Relaxed structures from a DFT study of a vacancy of O at the 180° domain wall on (100) in polar orthorhombic (Pca21) Hf0.5Zr0.5O2

They can include metastable forms and reference structures, such as a clean host or a free molecule. Learned potentials proposed many of the starting structures, and made any amorphous part.

The defect with the wall at one place (Hf32O127Zr32, charge +2), relaxed in r2SCAN+rVV10:
191
Lattice="5.0629 5.039 0 -5.0629 5.039 0 0.1845 -0.3159 42.0486" pbc="T T T"
O -1.279 3.893 0.129
O 3.784 3.894 0.13
O -3.855 6.133 0.468
O 1.208 6.133 0.468
Hf -0.196 2.442 1.169
Hf -0.195 7.481 1.169
Zr -2.685 4.791 1.481
Zr 2.378 4.791 1.482
O -1.018 5.879 2.123
O 4.045 5.879 2.123
O 1.104 3.401 2.485
O 1.104 8.441 2.485
O -1.423 3.44 2.741
O -1.423 8.479 2.742
O -3.492 5.793 3.204
O 1.571 5.793 3.204
Hf -0.171 4.772 3.789
Hf -0.171 9.811 3.788
Zr 2.382 2.397 4.101
Zr 2.382 7.436 4.101
O -0.893 1.388 4.7
O -0.893 6.427 4.7
O 1.116 3.773 5.129
O 1.116 8.811 5.129
O -1.399 3.769 5.361
O 3.664 3.769 5.361
O -3.411 6.448 5.868
O 1.652 6.449 5.868
Hf -0.145 2.408 6.407
Hf -0.144 7.447 6.407
Zr -2.666 4.763 6.726
Zr 2.397 4.763 6.726
O -0.849 5.765 7.309
O 4.214 5.765 7.309
O 1.139 3.381 7.771
O 1.139 8.42 7.772
O -1.379 3.382 7.986
O -1.379 8.421 7.986
O -3.385 5.732 8.509
O 1.678 5.732 8.509
Hf -0.121 4.734 9.026
Hf -0.121 9.772 9.026
Zr 2.413 2.385 9.345
Zr 2.413 7.425 9.346
O -0.842 1.359 9.945
O -0.841 6.399 9.944
O 1.148 3.745 10.403
O 1.148 8.784 10.405
O -1.363 3.74 10.625
O 3.7 3.74 10.624
O -3.38 6.423 11.121
O 1.683 6.423 11.121
Hf -0.108 2.364 11.648
Hf -0.108 7.403 11.648
Zr -2.64 4.742 11.967
Zr 2.422 4.742 11.965
O -0.865 5.759 12.602
O 4.198 5.759 12.604
O 1.17 3.364 13.025
O 1.17 8.402 13.029
O -1.343 3.349 13.264
O -1.343 8.389 13.265
O -3.469 5.778 13.699
O 1.597 5.777 13.698
Hf -0.061 4.686 14.268
Hf -0.063 9.726 14.268
Zr 2.443 2.348 14.585
Zr 2.444 7.386 14.585
O -1.203 6.02 15.3
O 3.865 6.025 15.305
O -3.705 3.817 15.663
O 1.355 3.813 15.655
O -1.138 3.545 15.893
O -1.137 8.584 15.895
O 1.433 1.353 16.297
O 1.427 6.392 16.293
Zr -2.227 5.015 16.884
Zr 2.833 5.019 16.887
Hf 0.262 2.686 17.214
Hf 0.272 7.736 17.216
O -1.383 1.584 17.895
O -1.362 6.612 17.892
O -3.503 4.01 18.314
O 1.554 4.005 18.291
O -0.961 4.014 18.515
O 4.106 4.022 18.515
O 1.062 1.614 19
O 1.064 6.664 19.001
Zr -2.206 2.617 19.51
Zr -2.204 7.645 19.486
Hf 0.31 5 19.83
Hf -4.736 4.986 19.853
O -1.492 5.96 20.461
O 3.592 5.975 20.463
O 1.582 3.626 20.928
O -3.486 3.61 21.001
O -0.94 3.585 21.125
O -0.94 8.604 21.107
O 1.034 0.931 21.668
O 1.026 5.975 21.651
Zr 2.861 4.937 22.098
Zr -2.196 4.975 22.144
Hf 0.383 2.685 22.441
Hf 0.323 7.665 22.48
O -1.385 1.567 23.089
O -1.485 6.662 23.065
O 1.61 4.021 23.585
O -0.908 3.985 23.713
O 4.113 3.969 23.687
O -3.468 3.997 23.753
O 1.032 1.71 24.257
O 1.041 6.666 24.284
Zr -2.151 2.532 24.653
Zr -2.153 7.63 24.784
Hf 0.179 0.081 24.972
Hf 0.356 4.934 25.113
O -1.431 5.936 25.695
O 3.477 5.864 25.65
O 1.576 3.512 26.226
O -1.122 3.484 26.336
O -0.699 8.59 26.331
O -3.999 5.743 26.762
O 1.09 5.945 26.857
Zr 2.896 4.838 27.473
Zr -2.18 4.955 27.47
Hf 0.316 2.505 27.773
Hf 0.231 7.45 27.865
O -1.44 1.48 28.279
O -1.546 6.595 28.332
O -3.447 3.743 28.559
O 1.577 3.863 28.821
O -0.919 3.871 28.966
O 4.118 3.852 29.038
O 1.044 1.442 29.406
O 1.01 6.504 29.523
Zr -2.232 2.511 30.06
Zr 2.819 2.525 30.165
Hf 0.298 4.835 30.449
Hf -4.811 4.901 30.438
O -1.516 5.832 30.887
O 3.526 5.848 30.901
O -3.529 3.515 31.35
O 1.531 3.471 31.467
O -0.982 3.474 31.621
O -0.98 8.547 31.66
O 0.999 0.849 32.093
O 0.997 5.857 32.129
Zr -2.249 4.841 32.719
Zr 2.812 4.854 32.766
Hf 0.282 2.502 33.078
Hf 0.277 7.523 33.058
O -1.52 1.509 33.533
O -1.532 6.544 33.517
O -3.526 3.853 34.038
O 1.54 3.863 34.087
O 4.084 3.842 34.284
O -0.98 3.855 34.267
O 1.005 1.464 34.732
O 0.999 6.511 34.739
Zr -2.243 2.481 35.367
Zr 2.824 2.475 35.373
Hf -4.769 4.831 35.681
Hf 0.297 4.83 35.687
O -1.503 5.821 36.169
O 3.558 5.824 36.167
O -3.513 3.466 36.687
O 1.551 3.459 36.7
O -0.963 3.469 36.919
O -0.962 8.51 36.924
O 1.044 0.816 37.338
O 1.048 5.856 37.34
Zr -2.234 4.838 37.995
Zr 2.831 4.837 37.997
Hf 0.32 2.459 38.305
Hf 0.319 7.497 38.305
O -1.426 1.448 38.832
O -1.426 6.487 38.831
O -3.491 3.799 39.312
O 1.572 3.8 39.316
O -0.954 3.832 39.568
O 4.109 3.83 39.569
O 1.174 1.348 39.909
O 1.172 6.388 39.911
Zr -2.233 2.45 40.614
Zr 2.829 2.45 40.615
Hf -4.718 4.798 40.924
Hf 0.345 4.798 40.924
O -1.051 1.113 41.565
O -1.051 6.152 41.566
O 1.432 3.343 41.926
O 1.433 8.383 41.924

The defect with the wall at one place (Hf32O127Zr32, charge +2), relaxed in r2SCAN+rVV10:
191
Lattice="5.0629 5.039 0 -5.0629 5.039 0 0.1845 -0.3159 42.0486" pbc="T T T"
O -1.295 3.871 0.132
O 3.768 3.871 0.132
O -3.875 6.107 0.491
O 1.187 6.107 0.491
Hf -0.202 2.43 1.131
Hf -0.202 7.468 1.132
Zr -2.691 4.781 1.438
Zr 2.372 4.781 1.437
O -1.044 5.891 2.144
O 4.019 5.892 2.144
O 1.078 3.423 2.492
O 1.077 8.462 2.494
O -1.444 3.444 2.747
O -1.444 8.484 2.747
O -3.509 5.809 3.228
O 1.556 5.809 3.228
Hf -0.203 4.809 3.75
Hf 4.859 4.81 3.748
Zr 2.343 2.43 4.063
Zr 2.343 7.469 4.062
O -0.929 1.421 4.718
O -0.924 6.464 4.715
O 1.071 3.809 5.142
O 1.07 8.849 5.147
O -1.448 3.825 5.36
O 3.616 3.824 5.359
O -3.45 6.504 5.898
O 1.611 6.508 5.899
Hf -0.195 2.462 6.371
Hf -0.196 7.504 6.368
Zr -2.73 4.801 6.688
Zr 2.343 4.81 6.689
O -0.917 5.836 7.319
O 4.163 5.827 7.327
O 1.066 3.459 7.789
O 1.061 8.492 7.808
O -1.451 3.435 7.977
O -1.448 8.48 7.98
O -3.432 5.792 8.547
O 1.628 5.801 8.543
Hf -0.206 4.835 8.971
Hf 4.863 4.822 8.997
Zr 2.344 2.463 9.306
Zr 2.326 7.515 9.325
O -0.903 1.46 9.96
O -0.889 6.517 9.951
O 1.054 3.841 10.413
O 1.065 8.9 10.473
O -1.451 3.882 10.575
O 3.612 3.867 10.598
O 1.618 1.507 11.18
O 1.627 6.559 11.186
Hf -0.198 2.527 11.582
Hf -0.193 7.53 11.628
Zr -2.708 4.846 11.95
Zr 2.276 4.782 11.914
O -0.901 5.879 12.585
O 4.015 5.973 12.655
O 1.055 3.419 13.06
O -1.413 3.523 13.155
O 3.602 3.499 13.178
O 1.073 8.494 13.197
O 1.609 5.731 13.752
O -3.426 5.79 13.817
Hf 4.852 4.902 14.129
Hf -0.218 4.857 14.275
Zr 2.576 7.323 14.403
Zr 2.351 2.503 14.589
O -0.753 1.542 15.18
O -0.94 6.519 15.227
O 1.139 3.953 15.689
O -1.573 3.883 15.798
O 3.917 3.961 15.798
O 1.653 6.783 16.232
O 1.623 1.554 16.376
Hf -0.154 2.63 16.943
Hf -0.134 7.549 16.942
Zr 2.433 4.968 17.255
Zr -2.537 5.057 17.316
O -0.882 0.965 17.8
O -0.773 5.935 17.849
O 1.134 8.751 18.029
O 1.166 3.589 18.285
O 3.693 3.591 18.432
O -1.344 3.613 18.5
O 1.684 5.993 18.899
O -3.332 5.965 19.017
Hf 4.993 4.94 19.526
Hf -0.067 4.919 19.627
Zr -2.552 2.551 19.907
Zr 2.464 2.608 19.923
O -0.756 1.587 20.41
O -0.78 6.634 20.406
O -3.841 3.946 20.812
O 1.227 3.997 20.926
O -1.297 3.946 21.124
O 3.772 3.978 21.085
O 1.749 1.623 21.627
O 1.755 6.635 21.589
Hf -0.044 2.617 22.232
Hf -0.041 7.664 22.185
Zr -2.565 4.98 22.528
Zr 2.495 4.96 22.548
O -0.754 5.983 23.037
O -0.766 0.942 23.052
O 1.229 3.588 23.546
O 1.232 8.639 23.497
O 3.781 3.61 23.74
O -1.285 3.622 23.756
O -3.309 5.967 24.222
O 1.747 5.975 24.214
Hf -0.037 4.984 24.839
Hf 5.029 4.978 24.833
Zr -2.568 2.602 25.158
Zr 2.491 2.602 25.164
O -0.801 1.592 25.7
O -0.803 6.633 25.702
O -3.825 3.985 26.142
O 1.237 3.993 26.156
O -1.278 3.991 26.4
O 3.787 3.993 26.394
O 1.638 1.56 26.789
O 1.641 6.599 26.787
Hf -0.001 2.665 27.462
Hf 0.001 7.703 27.459
Zr -2.567 5.005 27.777
Zr 2.494 5.005 27.778
O -1.169 1.335 28.404
O -1.168 6.375 28.403
O 1.394 3.543 28.78
O 1.394 8.584 28.776
O -1.103 3.797 29.032
O 3.96 3.796 29.029
O -3.613 6.015 29.379
O 1.448 6.015 29.377
Zr -2.205 2.341 30.085
Zr -2.204 7.38 30.085
Hf -4.766 4.685 30.394
Hf 0.297 4.684 30.395
O -1.355 5.777 30.996
O 3.707 5.776 30.996
O 1.57 3.346 31.408
O 1.569 8.385 31.406
O -0.944 3.361 31.661
O -0.943 8.401 31.661
O 1.099 0.718 32.078
O 1.1 5.757 32.078
Zr -2.202 4.735 32.702
Zr 2.861 4.735 32.702
Hf 0.325 2.353 33.018
Hf 0.325 7.392 33.017
O -1.458 1.368 33.575
O -1.458 6.407 33.574
O -3.491 3.728 34.048
O 1.572 3.728 34.049
O -0.942 3.734 34.286
O 4.121 3.734 34.286
O 1.061 1.346 34.735
O 1.06 6.385 34.735
Zr -2.209 2.376 35.325
Zr -2.209 7.415 35.325
Hf -4.738 4.724 35.639
Hf 0.325 4.724 35.639
O -1.459 5.737 36.196
O 3.604 5.737 36.196
O -3.487 3.381 36.687
O 1.576 3.38 36.687
O -0.944 3.376 36.927
O -0.944 8.415 36.927
O 1.068 0.73 37.354
O 1.068 5.769 37.354
Zr -2.208 4.765 37.948
Zr 2.854 4.766 37.948
Hf 0.338 2.385 38.261
Hf 0.338 7.424 38.261
O -1.41 1.374 38.86
O -1.41 6.413 38.86
O -3.486 3.739 39.307
O 1.576 3.739 39.306
O -0.947 3.773 39.569
O 4.116 3.773 39.569
O 1.175 1.305 39.936
O 1.175 6.344 39.935
Zr -2.232 2.403 40.572
Zr 2.831 2.403 40.572
Hf -4.728 4.756 40.879
Hf 0.334 4.756 40.879
O -1.059 1.075 41.593
O -1.059 6.114 41.593
O 1.423 3.319 41.924
O 1.423 8.358 41.925

The defect with the wall at one place (Hf32O127Zr32, charge +2), relaxed in r2SCAN+rVV10:
191
Lattice="5.0629 5.039 0 -5.0629 5.039 0 0.1845 -0.3159 42.0486" pbc="T T T"
O -1.262 3.898 0.13
O 3.8 3.898 0.131
O -3.839 6.132 0.477
O 1.224 6.133 0.477
Hf -0.174 2.446 1.149
Hf -0.174 7.485 1.149
Zr -2.66 4.795 1.46
Zr 2.403 4.795 1.46
O -0.998 5.889 2.136
O 4.065 5.889 2.136
O 1.129 3.408 2.484
O 1.129 8.447 2.484
O -1.397 3.444 2.742
O -1.397 8.483 2.742
O -3.464 5.796 3.214
O 1.598 5.796 3.214
Hf -0.142 4.778 3.769
Hf -0.142 9.817 3.769
Zr 2.413 2.4 4.08
Zr 2.413 7.44 4.08
O -0.865 1.387 4.711
O -0.865 6.426 4.711
O 1.146 3.772 5.13
O 1.146 8.811 5.131
O -1.367 3.774 5.362
O 3.696 3.775 5.361
O -3.377 6.453 5.879
O 1.686 6.453 5.879
Hf -0.11 2.41 6.389
Hf -0.11 7.449 6.389
Zr -2.632 4.765 6.707
Zr 2.43 4.764 6.706
O -0.813 5.77 7.321
O 4.249 5.77 7.32
O 1.173 3.386 7.776
O 1.173 8.425 7.777
O -1.343 3.381 7.988
O -1.343 8.419 7.986
O -3.345 5.732 8.521
O 1.718 5.732 8.522
Hf -0.083 4.737 9.009
Hf -0.085 9.776 9.007
Zr 2.45 2.39 9.329
Zr 2.451 7.427 9.329
O -0.801 1.361 9.955
O -0.801 6.399 9.959
O 1.186 3.745 10.413
O 1.185 8.783 10.415
O -1.322 3.747 10.625
O 3.738 3.75 10.622
O -3.333 6.426 11.136
O 1.73 6.429 11.141
Hf -0.065 2.366 11.63
Hf -0.067 7.409 11.632
Zr -2.602 4.735 11.949
Zr 2.467 4.744 11.956
O -0.82 5.766 12.623
O 4.252 5.761 12.617
O 1.216 3.36 13.038
O 1.215 8.396 13.047
O -1.297 8.39 13.249
O -1.301 3.344 13.264
O -3.397 5.757 13.714
O 1.65 5.778 13.738
Hf -0.025 4.686 14.243
Hf -0.015 9.727 14.252
Zr 2.506 2.336 14.56
Zr 2.491 7.401 14.594
O -1.117 6.02 15.341
O 3.933 6.027 15.327
O -3.671 3.838 15.703
O 1.42 3.847 15.656
O -1.099 3.534 15.905
O -1.089 8.554 15.855
O 1.508 1.392 16.287
O 1.573 6.454 16.376
Zr 2.898 4.979 16.84
Zr -2.189 5.026 16.895
Hf 0.373 2.769 17.197
Hf 0.288 7.72 17.227
O -1.305 6.578 17.924
O -1.143 1.442 18.03
O 1.579 4.118 18.291
O 4.085 3.961 18.434
O -3.501 4.053 18.428
O -0.929 3.983 18.483
O 1.17 1.724 18.929
O 1.072 6.718 19.039
Zr -2.175 2.579 19.407
Hf 0.086 0.214 19.632
Zr -2.145 7.653 19.551
Hf 0.33 5.015 19.857
O 3.434 5.941 20.453
O -1.421 5.998 20.497
O 1.52 3.565 20.943
O -1.221 3.525 21.091
O -0.739 8.662 21.071
O 1.016 0.781 21.452
O 1.056 5.992 21.609
Zr 2.851 4.88 22.225
Zr -2.263 5.007 22.222
Hf 0.255 2.549 22.513
Hf 0.17 7.493 22.597
O -1.484 1.517 23.043
O -1.598 6.638 23.083
O -3.52 3.793 23.314
O 1.517 3.898 23.56
O -0.981 3.917 23.71
O 4.059 3.891 23.785
O 0.999 1.471 24.131
O 0.957 6.547 24.263
Zr -2.285 2.549 24.806
Zr 2.767 2.563 24.909
Hf -4.858 4.937 25.178
Hf 0.246 4.878 25.189
O -1.566 5.87 25.631
O 3.479 5.887 25.646
O -3.578 3.555 26.101
O 1.481 3.514 26.209
O -1.03 3.513 26.361
O -1.027 8.584 26.401
O 0.952 0.891 26.832
O 0.947 5.897 26.874
Zr -2.293 4.881 27.462
Zr 2.768 4.895 27.506
Hf 0.237 2.544 27.819
Hf 0.233 7.567 27.801
O -1.572 1.556 28.27
O -1.583 6.591 28.254
O -3.566 3.894 28.788
O 1.499 3.903 28.834
O -1.019 3.9 29.001
O 4.045 3.888 29.018
O 0.95 1.509 29.484
O 0.944 6.557 29.492
Zr -2.281 2.521 30.103
Zr 2.785 2.515 30.108
Hf -4.811 4.869 30.427
Hf 0.255 4.87 30.432
O -1.567 5.843 30.893
O 3.495 5.847 30.891
O -3.552 3.495 31.44
O 1.512 3.489 31.451
O -1 3.497 31.637
O -1 8.538 31.643
O 0.968 0.831 32.118
O 0.971 5.871 32.12
Zr -2.267 4.858 32.725
Zr 2.797 4.857 32.727
Hf 0.272 2.509 33.05
Hf 0.27 7.547 33.05
O -1.541 1.519 33.527
O -1.541 6.558 33.527
O -3.531 3.867 34.073
O 1.532 3.869 34.077
O -0.986 3.862 34.276
O 4.077 3.861 34.278
O 0.994 1.482 34.742
O 0.993 6.522 34.743
Zr -2.244 2.484 35.347
Zr 2.818 2.484 35.349
Hf -4.766 4.836 35.666
Hf 0.297 4.836 35.666
O -1.503 5.831 36.174
O 3.56 5.831 36.174
O -3.509 3.471 36.696
O 1.554 3.471 36.697
O -0.96 3.474 36.923
O -0.96 8.513 36.924
O 1.049 0.818 37.347
O 1.049 5.857 37.347
Zr -2.226 4.846 37.973
Zr 2.836 4.846 37.974
Hf 0.329 2.47 38.285
Hf 0.329 7.508 38.285
O -1.413 1.451 38.84
O -1.413 6.49 38.84
O -3.479 3.803 39.313
O 1.584 3.803 39.314
O -0.942 3.839 39.57
O 4.121 3.839 39.57
O 1.183 1.359 39.919
O 1.183 6.398 39.919
Zr -2.217 2.452 40.593
Zr 2.846 2.451 40.593
Hf -4.702 4.801 40.904
Hf 0.361 4.801 40.904
O -1.037 1.114 41.577
O -1.038 6.153 41.577
O 1.449 3.349 41.924
O 1.449 8.388 41.924

The defect with the wall at one place (Hf32O127Zr32, charge +2), relaxed in r2SCAN+rVV10:
191
Lattice="5.0629 5.039 0 -5.0629 5.039 0 0.1845 -0.3159 42.0486" pbc="T T T"
O -1.269 3.888 0.14
O 3.794 3.888 0.14
O -3.842 6.141 0.469
O 1.221 6.141 0.469
Hf -0.158 2.467 1.158
Hf -0.158 7.506 1.158
Zr -2.646 4.83 1.455
Zr 2.417 4.83 1.455
O -0.992 5.924 2.147
O 4.071 5.924 2.147
O 1.139 3.458 2.486
O 1.139 8.497 2.486
O -1.382 3.488 2.753
O -1.381 8.527 2.753
O -3.453 5.855 3.212
O 1.61 5.855 3.212
Hf -0.13 4.838 3.774
Hf -0.13 9.877 3.774
Zr 2.425 2.458 4.084
Zr 2.425 7.497 4.084
O -0.845 1.457 4.72
O -0.845 6.496 4.719
O 1.167 3.846 5.135
O 1.167 8.885 5.136
O -1.351 3.851 5.368
O 3.712 3.851 5.368
O -3.36 6.533 5.889
O 1.703 6.534 5.89
Hf -0.088 2.503 6.394
Hf -0.089 7.541 6.395
Zr -2.607 4.851 6.714
Zr 2.455 4.851 6.713
O -0.793 0.829 7.327
O -0.792 5.867 7.327
O 1.192 3.492 7.787
O 1.192 8.53 7.789
O -1.32 3.484 7.994
O -1.32 8.524 7.992
O -3.312 5.842 8.537
O 1.752 5.842 8.538
Hf -0.061 4.86 9.015
Hf -0.063 9.9 9.013
Zr 2.476 2.506 9.34
Zr 2.476 7.544 9.339
O -0.757 1.501 9.958
O -0.752 6.544 9.956
O -3.847 3.884 10.431
O 1.219 3.884 10.426
O -1.297 3.893 10.618
O 3.766 3.894 10.618
O -3.285 6.578 11.172
O 1.778 6.583 11.178
Hf -0.034 2.53 11.635
Hf -0.037 7.572 11.635
Zr -2.571 4.869 11.958
Zr 2.505 4.881 11.964
O -0.734 0.862 12.604
O -0.752 5.907 12.596
O 1.24 3.518 13.059
O 1.234 8.55 13.079
O -1.273 3.502 13.247
O -1.267 8.551 13.243
O -3.265 5.856 13.787
O 1.8 5.871 13.806
Hf -0.022 4.893 14.242
Hf 5.046 4.888 14.268
Zr -2.551 2.542 14.598
Zr 2.531 2.515 14.567
O -0.76 1.483 15.29
O -0.703 6.548 15.265
O -3.806 3.934 15.742
O 1.26 3.919 15.669
O -1.244 3.933 15.866
O 3.814 3.9 15.863
O -3.303 6.577 16.338
O 1.8 6.624 16.422
Hf 0.039 2.591 16.863
Hf 0.02 7.594 16.905
Zr -2.527 4.924 17.233
Zr 2.498 4.865 17.163
O -1.047 6.234 17.998
O -0.96 1.151 18.098
O 1.376 3.479 18.268
O -1.105 3.684 18.445
O 3.899 3.698 18.422
O 1.36 8.525 18.508
O 1.515 5.882 18.843
O -3.503 5.961 18.849
Zr -2.195 2.238 19.424
Zr -2.184 7.325 19.536
Hf 5.13 4.887 19.628
Hf 0.263 4.665 19.807
O -1.309 5.785 20.577
O 3.6 5.762 20.564
O 1.497 3.288 20.889
O -0.747 8.408 21.036
O -1.226 3.291 21.081
O -4.009 5.59 21.434
O 1.151 5.823 21.471
Zr 2.847 4.648 22.203
Zr -2.271 4.756 22.221
Hf 0.229 2.266 22.485
Hf 0.152 7.207 22.539
O 3.58 6.293 23.084
O -1.597 6.382 23.103
O -3.533 3.504 23.242
O 1.488 3.647 23.502
O -1.008 3.671 23.714
O -1.014 8.693 23.76
O 1.004 1.22 24.111
O 0.956 6.277 24.206
Zr -2.333 2.337 24.789
Zr -2.323 7.393 24.885
Hf 0.203 4.658 25.175
Hf 0.145 9.777 25.171
O -1.586 5.676 25.634
O 3.441 5.688 25.654
O 1.435 8.4 26.067
O 1.442 3.315 26.184
O -1.079 3.314 26.361
O -1.075 8.388 26.395
O 0.912 0.701 26.824
O 0.911 5.712 26.853
Zr -2.331 4.704 27.449
Zr 2.728 4.715 27.497
Hf 0.197 2.359 27.808
Hf 0.192 7.379 27.787
O -1.619 6.41 28.253
O 3.456 6.412 28.271
O -3.608 3.718 28.769
O 1.455 3.73 28.819
O -1.057 3.73 28.998
O 4.008 3.716 29.014
O 0.921 1.342 29.476
O 0.915 6.388 29.481
Zr -2.323 2.368 30.095
Zr -2.319 7.401 30.102
Hf 0.215 4.713 30.425
Hf 0.211 9.753 30.419
O -1.597 5.699 30.89
O 3.463 5.703 30.889
O 1.478 3.351 31.445
O 1.476 8.396 31.432
O -1.04 3.358 31.637
O -1.039 8.399 31.643
O 0.931 0.699 32.112
O 0.934 5.739 32.113
Zr -2.299 4.737 32.719
Zr 2.765 4.737 32.721
Hf 0.24 2.382 33.045
Hf 0.239 7.421 33.044
O -1.573 6.439 33.527
O 3.49 6.439 33.528
O -3.565 3.755 34.067
O 1.498 3.757 34.071
O -1.015 3.752 34.277
O 4.048 3.751 34.279
O 0.97 1.375 34.74
O 0.969 6.415 34.741
Zr -2.278 2.39 35.345
Zr 2.785 2.391 35.346
Hf -4.797 4.739 35.665
Hf 0.266 4.739 35.665
O -1.525 5.747 36.176
O 3.538 5.747 36.176
O 1.529 3.391 36.697
O 1.529 8.431 36.695
O -0.989 3.394 36.929
O -0.989 8.434 36.93
O 1.021 0.745 37.348
O 1.021 5.784 37.348
Zr -2.248 4.783 37.975
Zr 2.815 4.784 37.975
Hf 0.308 2.405 38.286
Hf 0.308 7.444 38.286
O -1.434 1.387 38.854
O -1.434 6.426 38.854
O -3.504 3.754 39.311
O 1.559 3.754 39.312
O -0.962 3.785 39.578
O 4.101 3.785 39.579
O 1.167 1.32 39.921
O 1.167 6.359 39.921
Zr -2.24 2.412 40.604
Zr 2.823 2.412 40.604
Hf -4.728 4.774 40.901
Hf 0.335 4.774 40.901
O -1.046 1.099 41.599
O -1.046 6.138 41.599
O 1.445 3.353 41.925
O 1.445 8.392 41.925

The defect with the wall at one place (Hf32O127Zr32, charge +2), relaxed in r2SCAN+rVV10:
191
Lattice="5.0629 5.039 0 -5.0629 5.039 0 0.1845 -0.3159 42.0486" pbc="T T T"
O -1.271 3.888 0.129
O 3.792 3.888 0.129
O -3.851 6.117 0.487
O 1.212 6.117 0.487
Hf -0.194 2.425 1.146
Hf -0.194 7.464 1.146
Zr -2.68 4.769 1.461
Zr 2.383 4.769 1.461
O -1.018 5.866 2.133
O 4.045 5.866 2.133
O 1.103 3.383 2.488
O 1.103 8.422 2.488
O -1.425 3.417 2.741
O -1.425 8.456 2.741
O -3.488 5.766 3.22
O 1.575 5.766 3.22
Hf -0.173 4.753 3.767
Hf -0.173 9.792 3.767
Zr 2.378 2.377 4.079
Zr 2.378 7.416 4.079
O -0.899 1.361 4.707
O -0.899 6.401 4.707
O 1.105 3.742 5.135
O 1.105 8.781 5.136
O -1.408 3.748 5.359
O 3.655 3.748 5.359
O -3.413 6.426 5.884
O 1.65 6.426 5.884
Hf -0.156 2.377 6.387
Hf -0.156 7.415 6.387
Zr -2.681 4.729 6.705
Zr 2.382 4.729 6.704
O -0.855 5.73 7.312
O 4.208 5.73 7.312
O 1.12 3.35 7.781
O 1.12 8.389 7.782
O -1.399 3.341 7.98
O -1.399 8.381 7.98
O -3.39 5.69 8.53
O 1.674 5.689 8.53
Hf -0.141 4.7 9.003
Hf -0.143 9.741 9.001
Zr 2.393 2.354 9.328
Zr 2.393 7.392 9.326
O -0.848 1.335 9.938
O -0.844 6.376 9.936
O 1.121 3.707 10.419
O 1.119 8.746 10.42
O -1.391 3.718 10.606
O 3.673 3.717 10.608
O -3.374 6.398 11.164
O 1.688 6.401 11.165
Hf -0.138 2.332 11.623
Hf -0.137 7.374 11.62
Zr -2.676 4.679 11.945
Zr 2.396 4.687 11.949
O -0.843 5.695 12.57
O 4.236 5.685 12.576
O 1.13 3.306 13.048
O 1.126 8.342 13.058
O -1.389 3.29 13.226
O -1.386 8.336 13.237
O -3.371 5.638 13.795
O 1.686 5.645 13.791
Hf -0.137 4.666 14.225
Hf -0.128 9.694 14.252
Zr 2.412 2.302 14.561
Zr 2.394 7.352 14.573
O -0.857 1.268 15.226
O -0.842 6.324 15.222
O 1.127 3.663 15.666
O 1.136 8.71 15.706
O -1.371 3.691 15.837
O 3.694 3.675 15.878
O -3.397 6.346 16.4
O 1.68 6.355 16.41
Hf -0.125 2.324 16.84
Hf -0.114 7.323 16.89
Zr 2.352 4.598 17.173
Zr -2.641 4.662 17.192
O -0.89 5.729 17.908
O 4.058 5.821 17.976
O 1.146 3.205 18.298
O -1.332 3.337 18.426
O 1.161 8.294 18.393
O -1.38 8.358 18.48
O 1.597 5.571 18.932
O -3.432 5.618 18.986
Hf -0.117 9.701 19.417
Hf -0.094 4.595 19.536
Zr 2.637 7.099 19.621
Zr -2.587 7.258 19.83
O -1.097 6.032 20.609
O 3.973 5.981 20.595
O 1.422 3.714 20.915
O -1.237 3.529 21.077
O -0.822 8.642 21.127
O 1.581 6.679 21.369
O -3.622 6.198 21.484
Zr 2.918 4.971 22.221
Zr -2.136 5.003 22.27
Hf 0.309 2.585 22.494
Hf 0.256 7.564 22.586
O -1.337 1.502 23.121
O -1.378 6.572 23.184
O -3.511 3.923 23.371
O 1.575 3.947 23.495
O -0.929 3.92 23.751
O 4.098 3.929 23.769
O 1.096 1.539 24.16
O 1.127 6.516 24.154
Zr -2.201 2.561 24.837
Zr 2.835 2.586 24.893
Hf -4.768 4.972 25.15
Hf 0.313 4.926 25.182
O -1.468 5.923 25.674
O 3.581 5.926 25.675
O -3.51 3.581 26.096
O 1.549 3.566 26.185
O -0.957 3.553 26.378
O -0.954 8.615 26.392
O 1.038 0.921 26.826
O 1.046 5.96 26.832
Zr -2.228 4.911 27.468
Zr 2.841 4.916 27.497
Hf 0.301 2.562 27.811
Hf 0.294 7.597 27.794
O -1.5 1.575 28.276
O -1.508 6.612 28.268
O -3.509 3.914 28.787
O 1.557 3.923 28.817
O -0.961 3.918 29.008
O 4.103 3.912 29.016
O 1.014 1.526 29.481
O 1.008 6.569 29.48
Zr -2.226 2.538 30.099
Zr 2.841 2.534 30.105
Hf -4.758 4.891 30.424
Hf 0.307 4.89 30.425
O -1.513 5.863 30.897
O 3.549 5.865 30.895
O -3.505 3.512 31.436
O 1.559 3.507 31.444
O -0.953 3.514 31.638
O -0.952 8.555 31.641
O 1.017 0.848 32.118
O 1.02 5.889 32.118
Zr -2.224 4.869 32.721
Zr 2.839 4.869 32.722
Hf 0.311 2.522 33.046
Hf 0.31 7.56 33.046
O -1.501 1.53 33.528
O -1.501 6.569 33.528
O -3.495 3.878 34.07
O 1.569 3.879 34.073
O -0.951 3.872 34.275
O 4.112 3.872 34.276
O 1.026 1.492 34.744
O 1.026 6.531 34.744
Zr -2.212 2.492 35.344
Zr 2.851 2.492 35.344
Hf -4.737 4.845 35.661
Hf 0.326 4.845 35.662
O -1.478 5.836 36.174
O 3.585 5.836 36.174
O -3.485 3.475 36.694
O 1.578 3.475 36.695
O -0.935 3.478 36.92
O -0.935 8.517 36.92
O 1.069 0.821 37.35
O 1.069 5.86 37.35
Zr -2.207 4.845 37.969
Zr 2.856 4.845 37.969
Hf 0.344 2.469 38.282
Hf 0.344 7.508 38.281
O -1.403 1.455 38.837
O -1.403 6.494 38.837
O -3.468 3.803 39.313
O 1.595 3.803 39.313
O -0.933 3.839 39.566
O 4.13 3.839 39.567
O 1.189 1.357 39.924
O 1.189 6.396 39.924
Zr -2.211 2.452 40.587
Zr 2.852 2.452 40.587
Hf -4.699 4.796 40.902
Hf 0.365 4.796 40.902
O -1.042 1.104 41.571
O -1.042 6.143 41.571
O 1.441 3.334 41.925
O 1.441 8.372 41.925
